Relaxed structures from a DFT study of these cases:
- tetrakis(dimethylamido)zirconium adsorbed on a full inhibitor layer of acetic acid (bound by AcOH + OH* → C2H3O2* + H2O; 4.5 per nm²) on hydroxylated monoclinic ZrO2(-111), with 4.5 bridging OH per nm²
- the reaction [C2H3O2]* + Zr(NMe2)4 → NMe2* + [C2H3O2]Zr(NMe2)3* (Zr(NMe2)4 = tetrakis(dimethylamido)zirconium) at a full inhibitor layer of acetic acid (bound by AcOH + OH* → C2H3O2* + H2O; 4.5 per nm²) on hydroxylated monoclinic ZrO2(-111), with 4.5 bridging OH per nm²
- the reaction Zr(NMe2)4 → Zr(NMe2)3* + NMe2* (Zr(NMe2)4 = tetrakis(dimethylamido)zirconium) at a full inhibitor layer of acetic acid (bound by AcOH + OH* → C2H3O2* + H2O; 4.5 per nm²) on hydroxylated monoclinic ZrO2(-111), with 4.5 bridging OH per nm²
- tetrakis(dimethylamido)zirconium adsorbed on a full inhibitor layer of acetic acid (bound by AcOH + OH* → C2H3O2* + H2O; 4.5 per nm²), less one molecule per cell, on hydroxylated monoclinic ZrO2(-111), with 4.5 bridging OH per nm²
- the reaction O-H* + Zr(NMe2)4 → O-Zr(NMe2)3* + HNMe2 (Zr(NMe2)4 = tetrakis(dimethylamido)zirconium) at a full inhibitor layer of acetic acid (bound by AcOH + OH* → C2H3O2* + H2O; 4.5 per nm²), less one molecule per cell, on hydroxylated monoclinic ZrO2(-111), with 4.5 bridging OH per nm²
- the reaction Zr(NMe2)4 → Zr(NMe2)3* + NMe2* (Zr(NMe2)4 = tetrakis(dimethylamido)zirconium) at a full inhibitor layer of acetic acid (bound by AcOH + OH* → C2H3O2* + H2O; 4.5 per nm²), less one molecule per cell, on hydroxylated monoclinic ZrO2(-111), with 4.5 bridging OH per nm²
- the reaction [C2H3O2]* + Zr(NMe2)4 → NMe2* + [C2H3O2]Zr(NMe2)3* (Zr(NMe2)4 = tetrakis(dimethylamido)zirconium) at a full inhibitor layer of acetic acid (bound by AcOH + OH* → C2H3O2* + H2O; 4.5 per nm²), less one molecule per cell, on hydroxylated monoclinic ZrO2(-111), with 4.5 bridging OH per nm²

They can include metastable forms and reference structures, such as a clean host or a free molecule. Learned potentials proposed many of the starting structures, and made any amorphous part.

A slab (C18H46N4O83Zr37), relaxed in r2SCAN+rVV10 with the first 45 atoms held:
188
Lattice="11.9703 0 0 -4.9808 11.1149 0 0 0 30" pbc="T T F"
H 0.136 2.003 6.001
H 6.455 5.707 6.001
H 0.808 9.414 6
H 7.439 2.711 6.131
H 1.79 6.416 6.131
H -3.862 10.115 6.135
O -0.314 2.757 6.399
O 6.005 6.461 6.4
O 0.357 10.167 6.4
O 7.946 3.331 6.665
O 2.297 7.037 6.664
O -3.355 10.739 6.665
O 10.665 0.424 7.316
O 5.014 4.129 7.315
O -0.636 7.834 7.316
O 4.149 0.677 7.63
O 8.146 0.699 7.563
Zr 9.684 2.355 7.648
O -1.501 4.382 7.631
O 2.496 4.404 7.561
Zr 4.033 6.059 7.648
O -3.155 8.109 7.562
O 4.819 8.087 7.63
Zr -1.617 9.764 7.648
Zr 3.741 2.632 8.046
Zr -1.91 6.337 8.046
Zr 4.411 10.042 8.046
Zr 6.226 0.108 8.101
Zr 0.575 3.813 8.1
Zr 6.894 7.518 8.101
O 1.751 2.014 8.175
O 8.07 5.719 8.178
O 2.42 9.424 8.178
Zr 0.501 0.4 8.405
Zr 6.821 4.106 8.405
Zr 1.17 7.811 8.405
O 5.89 2.14 8.743
O 0.24 5.845 8.743
O 6.559 9.55 8.743
O -0.659 2.231 9.026
O 5.661 5.936 9.027
O 0.01 9.641 9.027
O 8.57 3.07 9.241
O 2.919 6.775 9.241
O -2.731 10.48 9.241
O 3.793 2.98 9.987
O -1.845 6.715 9.978
O 4.454 10.412 9.989
O 6.678 0.185 10.334
O 1.028 3.886 10.314
O 7.336 7.601 10.31
O 0.247 0.323 10.534
O 6.561 4.01 10.539
O 0.916 7.728 10.55
Zr 5.557 2.03 10.853
Zr -0.084 5.739 10.856
Zr 6.2 9.457 10.871
O 4.263 0.453 11.089
O -1.394 4.172 11.064
Zr 6.05 6.032 11.147
O 4.911 7.879 11.084
Zr -0.276 2.328 11.163
Zr 8.623 3.552 11.246
Zr 0.402 9.748 11.207
Zr 2.961 7.233 11.274
Zr -2.671 10.948 11.252
O 9.735 1.75 11.394
O 4.08 5.428 11.37
O -1.548 9.139 11.418
Zr -2.877 7.568 11.542
Zr 8.449 0.159 11.604
Zr 2.78 3.875 11.571
O 8.133 5.568 11.844
O 1.804 1.843 11.876
O 2.465 9.263 11.904
O 7.309 1.995 12.104
O 1.634 5.685 12.112
O -3.984 9.421 12.059
O 4.544 2.927 12.435
O -1.108 6.639 12.427
O 5.237 10.423 12.435
O 6.082 6.387 13.148
O -0.212 2.742 13.207
O 0.441 10.141 13.287
O 8.951 3.646 13.455
O 3.268 7.287 13.453
O -2.328 11.032 13.495
O 2.443 3.744 13.645
O -3.202 7.468 13.625
O 8.072 0.032 13.702
Zr 1.545 1.75 13.975
Zr 7.814 5.462 13.995
Zr 2.205 9.105 14.013
O 6.546 3.862 14.25
Zr 7.699 2.044 14.288
O 0.868 7.581 14.318
O 6.37 8.825 14.318
Zr -3.636 9.43 14.271
O 0.297 0.177 14.372
Zr 4.552 3.306 14.39
Zr 2.053 5.71 14.421
Zr -1.124 7.026 14.371
Zr 5.242 10.704 14.466
O 5.754 1.458 14.689
Zr -1.347 3.617 14.718
O 0.051 5.193 14.672
Zr 5.038 7.282 14.708
O 9.742 1.596 14.841
O 4.131 5.268 14.856
Zr -0.652 11.019 14.86
O -1.624 9.02 14.99
O 3.981 9.134 15.042
O 3.291 1.754 15.116
O -2.382 5.504 15.082
O 6.824 6.364 15.644
O 0.554 2.726 15.782
O 1.308 10.078 15.882
O 2.467 6.931 16.242
O 7.921 2.813 16.333
O 1.999 4.331 16.349
H 7.308 6.881 16.295
O -4.105 9.204 16.429
H 1.681 0.347 16.603
C 1.13 3.502 16.649
O 5.981 10.409 16.607
O 9.997 3.442 16.825
H 5.277 2.802 16.905
O 4.574 7.136 16.908
C 1.837 10.683 16.895
C 3.359 6.919 17.146
C 6.865 9.657 17.08
C 8.847 3.046 17.159
H 3.424 9.239 17.215
N -1.302 10.921 17.244
O 6.299 0.598 17.364
H -2.079 8.934 17.409
H 3.867 10.922 17.382
C 2.362 0.445 17.452
H 4.165 4.081 17.5
H -0.326 9.074 17.547
H 2.502 1.522 17.6
C 3.072 10.196 17.566
C 5.078 3.511 17.72
H 5.917 4.22 17.717
C -1.274 9.559 17.798
C 0.667 3.413 18.067
H -0.125 4.155 18.191
H 1.855 0.044 18.336
H 0.245 2.438 18.296
H 6.088 8.337 18.521
C 6.732 9.222 18.514
C 8.575 2.834 18.62
H 2.603 5.618 18.607
C 2.917 6.662 18.552
H 2.87 10.219 18.639
H 1.485 3.663 18.736
H 7.509 2.716 18.807
H 2.045 7.273 18.777
H 9.089 1.92 18.929
H 7.698 8.957 18.939
H -1.387 9.563 18.902
Zr 4.785 0.725 18.976
N 4.985 2.775 18.973
H 6.247 9.998 19.104
H 8.994 3.655 19.201
H 3.715 6.848 19.266
H 0.716 8.757 19.76
H 2.49 2.56 20.015
C 4.98 3.66 20.114
H 4.161 4.393 20.061
H 5.917 4.236 20.185
N 1.074 10.77 20.22
H 1.258 1.324 20.328
N 3.283 0.682 20.46
H 2.304 9.066 20.482
C 1.244 9.367 20.497
C 2.26 1.685 20.62
H 6.551 1.532 21.033
H 4.853 3.094 21.039
C 6.695 0.465 21.234
H -2.916 10.232 21.209
H 7.783 0.292 21.269
H -1.169 9.949 21.313
C -1.939 10.716 21.389
H 0.859 9.092 21.493
H 2.18 2.014 21.669
H 6.296 0.259 22.24
H -1.959 11.072 22.432

A slab (C18H46N4O83Zr37), relaxed in r2SCAN+rVV10 with the first 45 atoms held:
188
Lattice="11.9703 0 0 -4.9808 11.1149 0 0 0 30" pbc="T T F"
H 0.136 2.003 6.001
H 6.455 5.707 6.001
H 0.808 9.414 6
H 7.439 2.711 6.131
H 1.79 6.416 6.131
H -3.862 10.115 6.135
O -0.314 2.757 6.399
O 6.005 6.461 6.4
O 0.357 10.167 6.4
O 7.946 3.331 6.665
O 2.297 7.037 6.664
O -3.355 10.739 6.665
O 10.665 0.424 7.316
O 5.014 4.129 7.315
O -0.636 7.834 7.316
O 4.149 0.677 7.63
O 8.146 0.699 7.563
Zr 9.684 2.355 7.648
O -1.501 4.382 7.631
O 2.496 4.404 7.561
Zr 4.033 6.059 7.648
O -3.155 8.109 7.562
O 4.819 8.087 7.63
Zr -1.617 9.764 7.648
Zr 3.741 2.632 8.046
Zr -1.91 6.337 8.046
Zr 4.411 10.042 8.046
Zr 6.226 0.108 8.101
Zr 0.575 3.813 8.1
Zr 6.894 7.518 8.101
O 1.751 2.014 8.175
O 8.07 5.719 8.178
O 2.42 9.424 8.178
Zr 0.501 0.4 8.405
Zr 6.821 4.106 8.405
Zr 1.17 7.811 8.405
O 5.89 2.14 8.743
O 0.24 5.845 8.743
O 6.559 9.55 8.743
O -0.659 2.231 9.026
O 5.661 5.936 9.027
O 0.01 9.641 9.027
O 8.57 3.07 9.241
O 2.919 6.775 9.241
O -2.731 10.48 9.241
O 3.793 2.981 9.986
O -1.847 6.716 9.978
O 4.453 10.413 9.989
O 6.678 0.185 10.332
O 1.028 3.886 10.313
O 7.335 7.602 10.311
O 0.246 0.322 10.534
O 6.561 4.01 10.539
O 0.916 7.727 10.55
Zr 5.557 2.03 10.853
Zr -0.086 5.74 10.857
Zr 6.2 9.457 10.871
O 4.262 0.453 11.089
O -1.395 4.173 11.062
Zr 6.049 6.033 11.149
O 4.911 7.878 11.084
Zr -0.276 2.328 11.162
Zr 8.623 3.553 11.247
Zr 0.401 9.748 11.202
Zr 2.961 7.233 11.273
Zr -2.672 10.946 11.254
O 9.736 1.75 11.395
O 4.08 5.428 11.372
O -1.549 9.138 11.417
Zr -2.878 7.569 11.545
Zr 8.449 0.159 11.604
Zr 2.779 3.874 11.569
O 8.131 5.571 11.846
O 1.805 1.842 11.874
O 2.463 9.263 11.902
O 7.309 1.994 12.105
O 1.634 5.684 12.112
O -3.986 9.421 12.063
O 4.544 2.926 12.433
O -1.11 6.638 12.429
O 5.235 10.418 12.435
O -0.208 2.745 13.201
O 6.083 6.392 13.153
O 0.439 10.14 13.283
O 8.952 3.651 13.451
O 3.269 7.288 13.452
O -2.331 11.027 13.496
O 2.444 3.742 13.642
O -3.201 7.472 13.629
O 8.072 0.031 13.702
Zr 1.546 1.748 13.973
Zr 7.816 5.463 13.996
Zr 2.202 9.102 14.008
O 6.546 3.862 14.245
Zr 7.7 2.047 14.29
O 0.868 7.578 14.315
O 6.368 8.826 14.333
Zr -3.641 9.433 14.284
O 0.291 0.181 14.373
Zr 4.553 3.306 14.386
Zr 2.053 5.707 14.417
Zr -1.125 7.03 14.374
Zr 5.237 10.711 14.468
O 5.756 1.459 14.691
Zr -1.343 3.621 14.711
O 0.053 5.194 14.676
Zr 5.035 7.282 14.714
O 9.744 1.601 14.831
O 4.13 5.267 14.854
Zr -0.644 11.018 14.855
O -1.627 9.022 15.005
O 3.975 9.133 15.045
O 3.295 1.751 15.11
O -2.382 5.506 15.084
O 6.818 6.36 15.641
O 0.56 2.72 15.772
O 1.294 10.056 15.87
O 2.471 6.915 16.243
O 7.955 2.845 16.318
O 2.008 4.319 16.349
H 7.274 6.806 16.36
O -4.118 9.282 16.446
H 1.742 0.377 16.648
C 1.14 3.487 16.645
O 5.921 10.421 16.611
O 10.038 3.438 16.821
H 5.338 2.745 16.885
O 4.573 7.12 16.92
C 1.824 10.582 16.928
H 3.653 9.49 17.039
C 8.893 3.023 17.146
C 3.362 6.87 17.146
C 6.838 9.71 17.09
N -1.237 10.946 17.263
O 6.424 0.575 17.35
H -2.075 8.985 17.436
C 2.438 0.489 17.483
H 4.251 4.035 17.493
H 2.591 1.566 17.607
H 6.01 4.183 17.634
H -0.317 9.063 17.555
C 5.173 3.473 17.691
C 2.856 9.831 17.693
C -1.244 9.582 17.817
C 0.685 3.38 18.065
H 2.368 8.951 18.113
H -0.094 4.132 18.207
H 0.249 2.407 18.277
H 1.943 0.109 18.383
C 2.942 6.5 18.536
C 6.723 9.298 18.533
H 3.23 10.447 18.505
C 8.646 2.709 18.59
H 2.998 5.413 18.604
H 6.046 8.438 18.567
H 1.509 3.606 18.735
H 1.907 6.785 18.718
H 9.068 1.717 18.781
H 7.58 2.672 18.807
H 7.688 9.007 18.941
H -1.344 9.59 18.922
Zr 4.894 0.723 18.982
N 5.137 2.767 18.963
H 6.277 10.099 19.122
H 9.168 3.419 19.23
H 3.609 6.931 19.281
H 0.654 8.707 19.883
H 2.701 2.693 20.037
C 5.229 3.664 20.091
H 6.198 4.19 20.115
H 4.451 4.44 20.067
N 1.135 10.721 20.222
H 1.408 1.516 20.342
N 3.398 0.773 20.469
H 2.308 8.978 20.456
C 1.265 9.326 20.545
C 2.427 1.825 20.636
H 6.763 1.49 20.905
H 5.114 3.114 21.027
H 7.967 0.212 21.061
C 6.887 0.426 21.131
H -2.871 10.374 21.21
H -1.137 10.017 21.318
C -1.875 10.816 21.394
H 0.954 9.115 21.582
H 2.363 2.148 21.688
H 6.588 0.272 22.18
H 3.1 0.055 22.438
